Relaxed structures from a DFT study of Mo at the (11-24)[1-100] symmetric tilt grain boundary in hcp Ru

They can include metastable forms and reference structures, such as a clean host or a free molecule. Learned potentials proposed many of the starting structures, and made any amorphous part.

A periodic cell (1 Mo and 119 Ru atoms), relaxed in r2SCAN with the first 20 atoms held:
120
Lattice="4.6836 -6.8859 0 4.6836 6.8859 0 0 0 25.7668" pbc="T T T"
Ru 4.286 -2.728 0
Ru 2.739 0.715 0
Ru 7.423 0.715 0
Ru 4.286 4.158 0
Ru 5.076 -5.179 1.162
Ru 1.949 -1.736 1.162
Ru 6.634 -1.736 1.162
Ru 5.076 1.707 1.162
Ru 4.274 -0.718 1.78
Ru 2.751 2.725 1.78
Ru 7.434 2.725 1.78
Ru 4.275 6.168 1.78
Ru 4.274 -0.718 23.987
Ru 2.751 2.725 23.987
Ru 7.434 2.725 23.987
Ru 4.275 6.168 23.987
Ru 5.076 -5.179 24.605
Ru 1.949 -1.736 24.605
Ru 6.634 -1.736 24.605
Ru 5.076 1.707 24.605
Ru 5.045 -3.055 2.617
Ru 1.983 0.39 2.616
Ru 6.667 0.389 2.616
Ru 5.045 3.833 2.616
Ru 4.258 -5.439 3.559
Ru 2.771 -1.996 3.559
Ru 7.457 -1.997 3.559
Ru 4.26 1.446 3.558
Ru 5.077 -0.936 4.339
Ru 1.958 2.509 4.336
Ru 6.641 2.505 4.341
Ru 5.078 5.953 4.333
Ru 4.306 -3.319 5.191
Ru 2.731 0.123 5.186
Ru 7.412 0.12 5.191
Ru 4.306 3.568 5.19
Ru 5.084 -5.694 6.008
Ru 1.951 -2.249 6.008
Ru 6.634 -2.249 6.008
Ru 5.086 1.193 6.009
Ru 4.301 -1.198 6.872
Ru 2.741 2.243 6.878
Ru 7.428 2.242 6.868
Ru 4.299 5.689 6.87
Ru 5.081 -3.57 7.7
Ru 1.965 -0.132 7.689
Ru 6.649 -0.141 7.707
Ru 5.075 3.31 7.696
Ru 4.305 -5.956 8.54
Ru 2.743 -2.517 8.545
Ru 4.308 0.937 8.537
Ru 7.419 -2.52 8.553
Ru 5.123 -1.455 9.33
Ru 1.92 1.987 9.334
Ru 6.608 1.996 9.314
Ru 5.119 5.433 9.317
Ru 2.705 -0.4 10.242
Ru 4.344 -3.836 10.264
Ru 7.4 -0.39 10.262
Ru 4.335 3.05 10.262
Ru 5.102 -6.169 11.107
Ru 1.942 -2.734 11.103
Ru 5.109 0.702 11.101
Mo 6.65 -2.759 11.257
Ru 4.277 -1.692 11.726
Ru 2.759 1.689 11.722
Ru 7.42 1.74 11.717
Ru 4.335 5.195 11.716
Ru 5.068 -4.181 12.885
Ru 1.944 -0.721 12.895
Ru 6.621 -0.682 12.894
Ru 5.074 2.728 12.874
Ru 4.285 -1.714 14.049
Ru 2.722 1.736 14.049
Ru 7.406 1.743 14.047
Ru 4.278 5.173 14.047
Ru 6.61 -2.729 14.646
Ru 5.084 -6.179 14.67
Ru 1.926 -2.726 14.666
Ru 5.082 0.717 14.67
Ru 4.318 -3.837 15.504
Ru 2.698 -0.389 15.502
Ru 7.379 -0.388 15.506
Ru 4.314 3.052 15.505
Ru 5.106 -1.447 16.444
Ru 1.908 1.996 16.446
Ru 6.591 1.994 16.445
Ru 5.106 5.437 16.443
Ru 4.288 -5.957 17.223
Ru 2.726 -2.514 17.221
Ru 7.408 -2.514 17.221
Ru 4.288 0.929 17.222
Ru 5.061 -3.569 18.073
Ru 1.954 -0.128 18.073
Ru 6.638 -0.128 18.074
Ru 5.06 3.316 18.073
Ru 4.285 -1.198 18.893
Ru 2.731 2.245 18.894
Ru 7.415 2.245 18.894
Ru 4.285 5.687 18.893
Ru 5.075 -5.69 19.759
Ru 1.944 -2.247 19.759
Ru 6.627 -2.247 19.76
Ru 5.075 1.196 19.759
Ru 4.299 -3.318 20.58
Ru 2.721 0.125 20.578
Ru 7.405 0.125 20.58
Ru 4.299 3.567 20.579
Ru 5.071 -0.932 21.431
Ru 1.951 2.511 21.432
Ru 6.634 2.511 21.432
Ru 5.07 5.954 21.431
Ru 4.254 -5.44 22.208
Ru 2.769 -1.997 22.209
Ru 7.452 -1.997 22.209
Ru 4.254 1.446 22.208
Ru 5.044 -3.054 23.151
Ru 1.981 0.389 23.15
Ru 6.664 0.389 23.151
Ru 5.043 3.832 23.151

A periodic cell (1 Mo and 119 Ru atoms), relaxed in r2SCAN with the first 20 atoms held:
120
Lattice="4.6836 -6.8859 0 4.6836 6.8859 0 0 0 25.7668" pbc="T T T"
Ru 4.286 -2.728 0
Ru 2.739 0.715 0
Ru 7.423 0.715 0
Ru 4.286 4.158 0
Ru 5.076 -5.179 1.162
Ru 1.949 -1.736 1.162
Ru 6.634 -1.736 1.162
Ru 5.076 1.707 1.162
Ru 4.274 -0.718 1.78
Ru 2.751 2.725 1.78
Ru 7.434 2.725 1.78
Ru 4.275 6.168 1.78
Ru 4.274 -0.718 23.987
Ru 2.751 2.725 23.987
Ru 7.434 2.725 23.987
Ru 4.275 6.168 23.987
Ru 5.076 -5.179 24.605
Ru 1.949 -1.736 24.605
Ru 6.634 -1.736 24.605
Ru 5.076 1.707 24.605
Ru 5.043 -3.052 2.614
Ru 1.981 0.39 2.615
Ru 6.664 0.39 2.617
Ru 5.043 3.834 2.614
Ru 4.253 -5.437 3.558
Ru 2.769 -1.993 3.559
Ru 7.454 -1.994 3.559
Ru 4.256 1.449 3.558
Ru 5.071 -0.928 4.335
Ru 1.951 2.514 4.332
Ru 6.637 2.514 4.335
Ru 5.072 5.956 4.336
Ru 4.299 -3.313 5.185
Ru 2.724 0.129 5.186
Ru 7.408 0.125 5.19
Ru 4.298 3.572 5.187
Ru 5.077 -5.685 6.005
Ru 1.944 -2.244 6.005
Ru 6.627 -2.245 6.007
Ru 5.077 1.199 6.008
Ru 4.287 -1.194 6.874
Ru 2.739 2.253 6.867
Ru 7.42 2.253 6.875
Ru 4.29 5.694 6.872
Ru 5.066 -3.563 7.691
Ru 1.956 -0.121 7.693
Ru 6.64 -0.123 7.693
Ru 5.065 3.317 7.684
Ru 4.294 -5.953 8.546
Ru 2.725 -2.516 8.542
Ru 7.413 -2.514 8.544
Ru 4.29 0.937 8.551
Ru 5.105 -1.438 9.32
Ru 1.908 1.998 9.333
Ru 6.596 1.999 9.317
Ru 5.103 5.453 9.326
Ru 4.321 -3.829 10.269
Ru 2.71 -0.392 10.264
Ru 7.394 -0.376 10.26
Ru 4.33 3.061 10.259
Ru 5.057 -6.183 11.101
Ru 1.927 -2.723 11.108
Ru 6.603 -2.706 11.096
Ru 5.096 0.7 11.091
Ru 4.284 -1.707 11.724
Ru 7.405 1.748 11.723
Mo 2.705 1.77 11.725
Ru 4.282 5.169 11.723
Ru 5.08 -4.157 12.89
Ru 1.941 -0.72 12.901
Ru 6.629 -0.719 12.89
Ru 5.084 2.724 12.899
Ru 4.29 -1.714 14.05
Ru 7.423 1.722 14.048
Ru 4.292 5.169 14.048
Ru 2.734 1.718 14.063
Ru 5.087 -6.182 14.668
Ru 1.938 -2.739 14.674
Ru 6.62 -2.731 14.663
Ru 5.094 0.708 14.662
Ru 4.326 -3.842 15.507
Ru 2.7 -0.407 15.516
Ru 7.389 -0.398 15.508
Ru 4.331 3.048 15.508
Ru 5.113 -1.454 16.446
Ru 6.599 1.987 16.444
Ru 5.111 5.432 16.448
Ru 1.91 1.993 16.452
Ru 4.296 -5.964 17.224
Ru 2.73 -2.521 17.225
Ru 7.414 -2.521 17.223
Ru 4.295 0.924 17.222
Ru 5.067 -3.576 18.076
Ru 1.96 -0.133 18.078
Ru 6.643 -0.135 18.075
Ru 5.067 3.31 18.077
Ru 4.29 -1.204 18.895
Ru 2.737 2.239 18.898
Ru 7.42 2.238 18.896
Ru 4.289 5.681 18.895
Ru 5.079 -5.694 19.763
Ru 1.949 -2.251 19.762
Ru 6.632 -2.251 19.762
Ru 5.08 1.192 19.761
Ru 4.302 -3.323 20.581
Ru 2.725 0.121 20.581
Ru 7.409 0.12 20.581
Ru 4.302 3.563 20.582
Ru 5.074 -0.935 21.433
Ru 1.954 2.509 21.433
Ru 6.637 2.509 21.433
Ru 5.073 5.951 21.433
Ru 4.256 -5.443 22.209
Ru 2.771 -1.999 22.21
Ru 7.454 -1.999 22.209
Ru 4.256 1.443 22.209
Ru 5.045 -3.055 23.151
Ru 1.981 0.388 23.152
Ru 6.665 0.388 23.153
Ru 5.045 3.83 23.151

A periodic cell (1 Mo and 119 Ru atoms), relaxed in r2SCAN with the first 20 atoms held:
120
Lattice="4.6836 -6.8859 0 4.6836 6.8859 0 0 0 25.7668" pbc="T T T"
Ru 4.286 -2.728 0
Ru 2.739 0.715 0
Ru 7.423 0.715 0
Ru 4.286 4.158 0
Ru 5.076 -5.179 1.162
Ru 1.949 -1.736 1.162
Ru 6.634 -1.736 1.162
Ru 5.076 1.707 1.162
Ru 4.274 -0.718 1.78
Ru 2.751 2.725 1.78
Ru 7.434 2.725 1.78
Ru 4.275 6.168 1.78
Ru 4.274 -0.718 23.987
Ru 2.751 2.725 23.987
Ru 7.434 2.725 23.987
Ru 4.275 6.168 23.987
Ru 5.076 -5.179 24.605
Ru 1.949 -1.736 24.605
Ru 6.634 -1.736 24.605
Ru 5.076 1.707 24.605
Ru 5.044 -3.055 2.613
Ru 1.981 0.39 2.615
Ru 6.664 0.39 2.616
Ru 5.045 3.828 2.617
Ru 4.256 -5.44 3.556
Ru 2.771 -1.994 3.559
Ru 7.452 -1.996 3.562
Ru 4.255 1.446 3.559
Ru 5.077 -0.933 4.332
Ru 1.954 2.51 4.336
Ru 6.637 2.511 4.337
Ru 5.072 5.956 4.337
Ru 4.3 -3.318 5.187
Ru 2.721 0.127 5.185
Ru 7.41 0.122 5.18
Ru 4.301 3.564 5.19
Ru 5.078 -5.697 6.002
Ru 1.948 -2.248 6.008
Ru 6.628 -2.246 6.014
Ru 5.08 1.184 6.015
Ru 4.285 -1.202 6.869
Ru 2.731 2.246 6.872
Ru 7.418 2.254 6.878
Ru 4.289 5.685 6.874
Ru 5.076 -3.583 7.692
Ru 1.961 -0.131 7.697
Ru 6.649 -0.128 7.698
Ru 5.079 3.317 7.689
Ru 4.294 -5.958 8.55
Ru 7.422 -2.528 8.545
Ru 2.721 -2.518 8.55
Ru 4.291 0.942 8.55
Mo 5.121 -1.437 9.336
Ru 1.915 1.991 9.326
Ru 6.597 1.99 9.333
Ru 5.112 5.436 9.325
Ru 4.317 -3.852 10.27
Ru 2.696 -0.395 10.271
Ru 7.394 -0.381 10.281
Ru 4.323 3.048 10.274
Ru 5.097 -6.175 11.124
Ru 1.936 -2.732 11.107
Ru 6.631 -2.737 11.133
Ru 5.098 0.712 11.127
Ru 4.289 -1.719 11.726
Ru 2.735 1.724 11.724
Ru 7.42 1.733 11.734
Ru 4.297 5.176 11.723
Ru 5.084 -4.159 12.876
Ru 1.944 -0.713 12.892
Ru 6.628 -0.722 12.889
Ru 5.081 2.737 12.901
Ru 4.295 5.178 14.048
Ru 4.296 -1.706 14.06
Ru 2.737 1.736 14.051
Ru 7.418 1.735 14.054
Ru 5.093 -6.168 14.667
Ru 1.937 -2.726 14.665
Ru 6.621 -2.728 14.664
Ru 5.092 0.718 14.663
Ru 4.325 -3.833 15.504
Ru 2.702 -0.389 15.505
Ru 7.389 -0.391 15.503
Ru 4.324 3.054 15.508
Ru 5.113 -1.451 16.443
Ru 1.914 1.994 16.446
Ru 6.596 1.993 16.447
Ru 5.112 5.439 16.445
Ru 4.295 -5.955 17.223
Ru 2.731 -2.514 17.223
Ru 7.414 -2.514 17.222
Ru 4.295 0.93 17.222
Ru 5.067 -3.569 18.075
Ru 1.961 -0.127 18.074
Ru 6.644 -0.128 18.074
Ru 5.066 3.317 18.075
Ru 4.29 -1.198 18.894
Ru 2.737 2.245 18.895
Ru 7.42 2.246 18.895
Ru 4.289 5.688 18.894
Ru 5.079 -5.689 19.76
Ru 1.948 -2.246 19.761
Ru 6.632 -2.246 19.761
Ru 5.079 1.196 19.76
Ru 4.302 -3.318 20.58
Ru 2.724 0.125 20.58
Ru 7.408 0.125 20.579
Ru 4.302 3.568 20.581
Ru 5.073 -0.932 21.432
Ru 1.954 2.512 21.432
Ru 6.637 2.512 21.432
Ru 5.073 5.954 21.432
Ru 4.256 -5.44 22.208
Ru 2.771 -1.996 22.209
Ru 7.454 -1.996 22.209
Ru 4.256 1.446 22.209
Ru 5.045 -3.054 23.151
Ru 1.981 0.389 23.151
Ru 6.665 0.389 23.151
Ru 5.045 3.831 23.15

A periodic cell (1 Mo and 119 Ru atoms), relaxed in r2SCAN with the first 20 atoms held:
120
Lattice="4.6836 -6.8859 0 4.6836 6.8859 0 0 0 25.7668" pbc="T T T"
Ru 4.286 -2.728 0
Ru 2.739 0.715 0
Ru 7.423 0.715 0
Ru 4.286 4.158 0
Ru 5.076 -5.179 1.162
Ru 1.949 -1.736 1.162
Ru 6.634 -1.736 1.162
Ru 5.076 1.707 1.162
Ru 4.274 -0.718 1.78
Ru 2.751 2.725 1.78
Ru 7.434 2.725 1.78
Ru 4.275 6.168 1.78
Ru 4.274 -0.718 23.987
Ru 2.751 2.725 23.987
Ru 7.434 2.725 23.987
Ru 4.275 6.168 23.987
Ru 5.076 -5.179 24.605
Ru 1.949 -1.736 24.605
Ru 6.634 -1.736 24.605
Ru 5.076 1.707 24.605
Ru 5.044 -3.054 2.615
Ru 1.982 0.389 2.615
Ru 6.665 0.389 2.615
Ru 5.043 3.832 2.615
Ru 4.255 -5.439 3.557
Ru 2.771 -1.995 3.558
Ru 7.454 -1.996 3.558
Ru 4.255 1.446 3.557
Ru 5.072 -0.933 4.334
Ru 1.953 2.511 4.334
Ru 6.636 2.511 4.335
Ru 5.074 5.953 4.334
Ru 4.3 -3.317 5.188
Ru 2.725 0.123 5.187
Ru 7.409 0.125 5.183
Ru 4.299 3.568 5.187
Ru 5.079 -5.691 6.004
Ru 1.946 -2.251 6.008
Ru 6.63 -2.249 6.004
Ru 5.08 1.194 6.005
Ru 4.291 -1.199 6.876
Ru 2.736 2.244 6.869
Ru 7.422 2.244 6.871
Ru 4.288 5.688 6.872
Ru 5.069 -3.572 7.691
Ru 1.958 -0.127 7.692
Ru 6.637 -0.125 7.685
Ru 5.068 3.315 7.692
Ru 4.298 -5.954 8.541
Ru 2.73 -2.517 8.544
Ru 7.413 -2.513 8.539
Ru 4.293 0.93 8.533
Ru 5.115 -1.449 9.332
Ru 1.914 1.988 9.318
Ru 6.594 1.986 9.321
Ru 5.11 5.436 9.319
Ru 4.328 -3.835 10.257
Ru 2.701 -0.392 10.263
Ru 7.393 -0.392 10.253
Ru 4.322 3.053 10.265
Ru 5.085 -6.176 11.104
Ru 1.925 -2.732 11.099
Ru 6.614 -2.731 11.103
Ru 5.085 0.703 11.101
Ru 4.278 -1.717 11.719
Ru 2.731 1.73 11.718
Ru 7.415 1.747 11.718
Ru 4.296 5.172 11.72
Ru 5.078 -4.163 12.885
Ru 1.946 -0.719 12.884
Mo 6.625 -0.711 12.884
Ru 5.077 2.722 12.885
Ru 4.28 -1.718 14.048
Ru 2.735 1.729 14.049
Ru 7.419 1.746 14.049
Ru 4.297 5.172 14.046
Ru 5.086 -6.175 14.665
Ru 1.928 -2.732 14.668
Ru 6.618 -2.731 14.664
Ru 5.086 0.704 14.668
Ru 4.329 -3.833 15.512
Ru 2.704 -0.392 15.505
Ru 7.395 -0.392 15.515
Ru 4.323 3.054 15.503
Ru 5.117 -1.447 16.436
Ru 1.916 1.989 16.448
Ru 6.596 1.987 16.446
Ru 5.111 5.438 16.449
Ru 4.299 -5.954 17.227
Ru 2.731 -2.517 17.223
Ru 7.414 -2.513 17.228
Ru 4.295 0.931 17.235
Ru 5.068 -3.571 18.075
Ru 1.961 -0.126 18.075
Ru 6.639 -0.124 18.082
Ru 5.067 3.317 18.074
Ru 4.292 -1.2 18.891
Ru 2.736 2.244 18.898
Ru 7.422 2.244 18.896
Ru 4.29 5.688 18.896
Ru 5.08 -5.69 19.763
Ru 1.948 -2.25 19.759
Ru 6.631 -2.249 19.763
Ru 5.08 1.196 19.762
Ru 4.302 -3.318 20.581
Ru 2.725 0.123 20.58
Ru 7.409 0.124 20.584
Ru 4.302 3.567 20.581
Ru 5.073 -0.933 21.432
Ru 1.954 2.511 21.432
Ru 6.637 2.511 21.432
Ru 5.074 5.954 21.433
Ru 4.256 -5.44 22.209
Ru 2.771 -1.996 22.21
Ru 7.454 -1.996 22.21
Ru 4.256 1.446 22.209
Ru 5.045 -3.054 23.151
Ru 1.982 0.389 23.152
Ru 6.665 0.389 23.152
Ru 5.044 3.831 23.151

A periodic cell (1 Mo and 119 Ru atoms), relaxed in r2SCAN with the first 20 atoms held:
120
Lattice="4.6836 -6.8859 0 4.6836 6.8859 0 0 0 25.7668" pbc="T T T"
Ru 4.286 -2.728 0
Ru 2.739 0.715 0
Ru 7.423 0.715 0
Ru 4.286 4.158 0
Ru 5.076 -5.179 1.162
Ru 1.949 -1.736 1.162
Ru 6.634 -1.736 1.162
Ru 5.076 1.707 1.162
Ru 4.274 -0.718 1.78
Ru 2.751 2.725 1.78
Ru 7.434 2.725 1.78
Ru 4.275 6.168 1.78
Ru 4.274 -0.718 23.987
Ru 2.751 2.725 23.987
Ru 7.434 2.725 23.987
Ru 4.275 6.168 23.987
Ru 5.076 -5.179 24.605
Ru 1.949 -1.736 24.605
Ru 6.634 -1.736 24.605
Ru 5.076 1.707 24.605
Ru 5.044 -3.053 2.615
Ru 1.982 0.39 2.615
Ru 6.665 0.39 2.613
Ru 5.043 3.833 2.615
Ru 4.255 -5.436 3.558
Ru 2.771 -1.997 3.56
Ru 7.455 -1.995 3.558
Ru 4.254 1.449 3.557
Ru 5.073 -0.928 4.333
Ru 1.954 2.513 4.332
Ru 6.638 2.512 4.335
Ru 5.073 5.956 4.335
Ru 4.3 -3.314 5.19
Ru 2.726 0.129 5.188
Ru 7.413 0.128 5.183
Ru 4.301 3.572 5.19
Ru 5.08 -5.687 6.002
Ru 1.947 -2.244 6.005
Ru 6.631 -2.243 6.007
Ru 5.078 1.203 6.003
Ru 4.292 -1.192 6.872
Ru 2.735 2.245 6.873
Ru 7.422 2.241 6.878
Ru 4.287 5.694 6.877
Ru 5.07 -3.56 7.692
Ru 1.96 -0.125 7.692
Ru 6.641 -0.122 7.689
Ru 5.068 3.325 7.689
Ru 2.738 -2.513 8.537
Ru 7.42 -2.518 8.539
Ru 4.301 0.936 8.548
Ru 4.3 -5.952 8.552
Ru 5.101 -1.442 9.325
Ru 1.916 1.997 9.327
Ru 6.594 2.013 9.318
Ru 5.119 5.44 9.319
Ru 4.328 -3.832 10.27
Ru 2.712 -0.385 10.268
Mo 7.399 -0.396 10.294
Ru 4.326 3.063 10.273
Ru 5.106 -6.161 11.114
Ru 1.94 -2.723 11.098
Ru 6.615 -2.73 11.106
Ru 5.085 0.711 11.104
Ru 4.303 -1.706 11.726
Ru 2.742 1.734 11.728
Ru 7.42 1.756 11.725
Ru 4.316 5.177 11.729
Ru 5.085 -4.169 12.894
Ru 1.951 -0.723 12.894
Ru 6.623 -0.713 12.928
Ru 5.075 2.722 12.896
Ru 4.286 -1.723 14.052
Ru 2.736 1.722 14.054
Ru 7.42 1.713 14.051
Ru 4.281 5.169 14.055
Ru 5.091 -6.182 14.667
Ru 1.933 -2.74 14.665
Ru 6.617 -2.74 14.669
Ru 5.087 0.707 14.665
Ru 4.321 -3.845 15.507
Ru 2.7 -0.403 15.507
Ru 7.381 -0.402 15.515
Ru 4.323 3.044 15.51
Ru 5.11 -1.457 16.447
Ru 1.911 1.985 16.449
Ru 6.592 1.986 16.446
Ru 5.112 5.43 16.446
Ru 4.294 -5.964 17.225
Ru 2.728 -2.522 17.224
Ru 7.412 -2.522 17.226
Ru 4.292 0.922 17.225
Ru 5.065 -3.577 18.076
Ru 1.957 -0.135 18.077
Ru 6.64 -0.134 18.078
Ru 5.065 3.31 18.077
Ru 4.288 -1.205 18.896
Ru 2.734 2.238 18.896
Ru 7.418 2.238 18.895
Ru 4.288 5.681 18.895
Ru 5.077 -5.695 19.762
Ru 1.946 -2.252 19.762
Ru 6.63 -2.252 19.762
Ru 5.077 1.192 19.762
Ru 4.301 -3.323 20.581
Ru 2.723 0.12 20.581
Ru 7.407 0.12 20.581
Ru 4.3 3.563 20.582
Ru 5.072 -0.935 21.433
Ru 1.953 2.508 21.433
Ru 6.636 2.508 21.433
Ru 5.072 5.95 21.433
Ru 4.255 -5.443 22.209
Ru 2.77 -1.999 22.21
Ru 7.453 -1.999 22.21
Ru 4.255 1.443 22.209
Ru 5.045 -3.055 23.151
Ru 1.981 0.388 23.152
Ru 6.664 0.388 23.152
Ru 5.045 3.83 23.152

A periodic cell (1 Mo and 120 Ru atoms), relaxed in r2SCAN with the first 20 atoms held:
121
Lattice="4.6836 -6.8859 0 4.6836 6.8859 0 0 0 25.7668" pbc="T T T"
Ru 4.286 -2.728 0
Ru 2.739 0.715 0
Ru 7.423 0.715 0
Ru 4.286 4.158 0
Ru 5.076 -5.179 1.162
Ru 1.949 -1.736 1.162
Ru 6.634 -1.736 1.162
Ru 5.076 1.707 1.162
Ru 4.274 -0.718 1.78
Ru 2.751 2.725 1.78
Ru 7.434 2.725 1.78
Ru 4.275 6.168 1.78
Ru 4.274 -0.718 23.987
Ru 2.751 2.725 23.987
Ru 7.434 2.725 23.987
Ru 4.275 6.168 23.987
Ru 5.076 -5.179 24.605
Ru 1.949 -1.736 24.605
Ru 6.634 -1.736 24.605
Ru 5.076 1.707 24.605
Ru 5.043 -3.055 2.601
Ru 1.983 0.387 2.602
Ru 6.665 0.388 2.603
Ru 5.042 3.831 2.6
Ru 4.253 -5.439 3.535
Ru 2.771 -1.998 3.54
Ru 7.453 -1.995 3.539
Ru 4.255 1.446 3.536
Ru 5.071 -0.939 4.318
Ru 1.951 2.514 4.306
Ru 6.633 2.511 4.303
Ru 5.073 5.955 4.305
Ru 4.298 3.564 5.146
Ru 4.302 -3.325 5.158
Ru 2.726 0.12 5.158
Ru 7.405 0.126 5.155
Ru 5.088 -5.695 5.961
Ru 1.946 -2.246 5.975
Ru 6.629 -2.249 5.978
Ru 5.082 1.191 5.971
Ru 4.285 -1.203 6.834
Ru 2.741 2.239 6.806
Ru 7.408 2.262 6.81
Ru 4.295 5.683 6.819
Ru 5.067 -3.579 7.649
Ru 1.95 -0.128 7.649
Ru 5.066 3.297 7.625
Ru 6.643 -0.131 7.655
Ru 4.27 -5.971 8.444
Ru 2.72 -2.519 8.496
Ru 7.418 -2.479 8.49
Ru 4.291 0.912 8.484
Ru 1.973 2.05 9.243
Ru 5.115 -1.458 9.285
Ru 6.585 1.977 9.254
Ru 5.096 5.411 9.277
Ru 4.296 -3.829 10.193
Ru 2.734 -0.391 10.203
Ru 7.371 -0.398 10.226
Ru 4.321 3.008 10.171
Mo 0.501 0.703 10.803
Ru 5.061 0.669 11.029
Ru 6.589 -2.76 11.057
Ru 1.913 -2.698 11.051
Ru 4.266 -1.738 11.709
Ru 2.745 1.747 11.714
Ru 7.243 1.842 11.673
Ru 4.268 5.031 11.688
Ru 5.097 -4.093 12.887
Ru 1.922 -0.758 12.905
Ru 6.579 -0.772 12.895
Ru 8.819 0.379 12.868
Ru 5.046 2.72 12.908
Ru 4.262 -1.75 14.073
Ru 2.725 1.726 14.06
Ru 7.27 1.838 14.105
Ru 4.314 5.073 14.092
Ru 6.598 -2.76 14.714
Ru 1.921 -2.707 14.739
Ru 5.062 0.664 14.744
Ru 0.482 0.658 14.97
Ru 4.316 -3.849 15.585
Ru 2.73 -0.38 15.573
Ru 7.387 -0.404 15.556
Ru 4.307 3.007 15.59
Ru 5.11 -1.468 16.478
Ru 1.964 2.026 16.521
Ru 6.584 1.971 16.514
Ru 5.093 5.424 16.512
Ru 4.277 -5.974 17.322
Ru 2.727 -2.532 17.27
Ru 7.424 -2.499 17.278
Ru 4.295 0.905 17.279
Ru 5.07 -3.579 18.124
Ru 1.958 -0.135 18.128
Ru 6.643 -0.137 18.119
Ru 5.065 3.298 18.136
Ru 4.288 -1.209 18.934
Ru 2.743 2.235 18.95
Ru 7.412 2.249 18.954
Ru 4.293 5.679 18.954
Ru 5.084 -5.698 19.803
Ru 1.947 -2.253 19.795
Ru 6.632 -2.255 19.791
Ru 5.08 1.185 19.796
Ru 4.303 -3.327 20.612
Ru 2.727 0.115 20.612
Ru 7.406 0.12 20.614
Ru 4.302 3.56 20.62
Ru 5.073 -0.938 21.451
Ru 1.953 2.511 21.462
Ru 6.634 2.508 21.462
Ru 5.075 5.952 21.461
Ru 4.254 -5.443 22.23
Ru 2.773 -2.001 22.229
Ru 7.454 -1.999 22.229
Ru 4.255 1.443 22.231
Ru 5.046 -3.057 23.166
Ru 1.983 0.386 23.166
Ru 6.665 0.386 23.165
Ru 5.043 3.829 23.166

A slab (1 Mo and 119 Ru atoms, net moment 6.8 μB), relaxed in r2SCAN with the first 20 atoms held:
120
Lattice="4.6836 -6.8859 0 4.6836 6.8859 0 0 0 37.31" pbc="T T F"
Ru 4.282 -0.715 16.455
Ru 2.748 2.728 16.455
Ru 7.431 2.728 16.455
Ru 4.282 6.171 16.455
Ru 5.079 -5.176 17.073
Ru 1.951 -1.733 17.073
Ru 6.635 -1.733 17.073
Ru 5.079 1.71 17.073
Ru 4.288 -2.728 18.237
Ru 2.741 0.715 18.237
Ru 7.425 0.715 18.237
Ru 4.289 4.158 18.237
Ru 5.077 -5.18 19.399
Ru 1.953 -1.737 19.399
Ru 6.638 -1.737 19.399
Ru 5.076 1.706 19.399
Ru 4.279 -0.718 20.015
Ru 2.751 2.725 20.015
Ru 7.434 2.725 20.015
Ru 4.279 6.168 20.015
Ru 4.287 -1.722 6.493
Ru 2.744 1.72 6.493
Ru 7.427 1.72 6.493
Ru 4.287 5.163 6.493
Ru 5.06 -6.206 7.266
Ru 1.97 -2.763 7.265
Ru 6.654 -2.763 7.266
Ru 5.059 0.68 7.266
Ru 4.314 -3.807 7.983
Ru 2.715 -0.365 7.982
Ru 7.399 -0.365 7.982
Ru 4.314 3.079 7.983
Ru 5.087 -1.439 8.863
Ru 1.944 2.005 8.863
Ru 6.628 2.005 8.863
Ru 5.087 5.447 8.863
Ru 4.294 -5.95 9.701
Ru 2.736 -2.508 9.701
Ru 7.42 -2.508 9.701
Ru 4.294 0.935 9.701
Ru 5.073 -3.574 10.541
Ru 1.957 -0.13 10.541
Ru 6.641 -0.13 10.541
Ru 5.073 3.312 10.541
Ru 4.295 -1.191 11.364
Ru 2.735 2.251 11.364
Ru 7.418 2.251 11.364
Ru 4.295 5.694 11.364
Ru 5.087 -5.691 12.215
Ru 1.944 -2.248 12.215
Ru 6.628 -2.248 12.215
Ru 5.087 1.194 12.215
Ru 4.302 -3.312 13.053
Ru 2.728 0.131 13.053
Ru 7.412 0.132 13.053
Ru 4.302 3.574 13.053
Ru 5.075 -0.923 13.898
Ru 1.955 2.52 13.898
Ru 6.639 2.52 13.898
Ru 5.075 5.963 13.898
Ru 4.259 -5.429 14.676
Ru 2.771 -1.987 14.676
Ru 7.455 -1.987 14.677
Ru 4.259 1.457 14.676
Ru 5.048 -3.056 15.612
Ru 1.982 0.387 15.612
Ru 6.666 0.386 15.612
Ru 5.048 3.83 15.612
Ru 5.046 -3.054 20.855
Ru 1.984 0.389 20.855
Ru 6.668 0.388 20.855
Ru 5.046 3.833 20.855
Ru 4.258 -5.435 21.797
Ru 2.769 -1.993 21.796
Ru 7.455 -1.993 21.795
Ru 4.26 1.45 21.797
Ru 5.076 -0.934 22.58
Ru 1.956 2.511 22.578
Ru 6.639 2.508 22.583
Ru 5.075 5.956 22.574
Ru 4.304 -3.317 23.427
Ru 2.726 0.126 23.424
Ru 7.408 0.123 23.429
Ru 4.305 3.571 23.427
Ru 5.083 -5.683 24.247
Ru 1.945 -2.237 24.243
Ru 6.627 -2.24 24.241
Ru 5.083 1.204 24.247
Ru 4.296 -1.195 25.105
Ru 2.733 2.246 25.114
Ru 7.418 2.246 25.109
Ru 4.298 5.697 25.104
Ru 5.082 -3.573 25.943
Ru 1.954 -0.139 25.936
Ru 6.633 -0.145 25.945
Ru 5.076 3.312 25.939
Ru 4.303 -5.948 26.771
Ru 2.733 -2.513 26.77
Ru 7.408 -2.517 26.773
Ru 4.302 0.944 26.771
Ru 5.072 -1.441 27.611
Ru 1.94 1.986 27.608
Ru 6.631 2 27.594
Ru 5.076 5.448 27.608
Ru 7.428 -0.371 28.436
Ru 4.279 -3.837 28.459
Ru 2.739 -0.39 28.451
Ru 4.304 3.054 28.455
Ru 5.06 -6.171 29.339
Ru 1.96 -2.75 29.307
Ru 5.077 0.683 29.325
Mo 6.644 -2.78 29.368
Ru 7.389 1.736 30.032
Ru 4.294 -1.667 30.086
Ru 2.737 1.727 30.057
Ru 4.308 5.206 30.068
Ru 5.091 -4.054 30.834
Ru 1.937 -0.694 30.821
Ru 6.662 -0.739 30.826
Ru 5.063 2.795 30.821
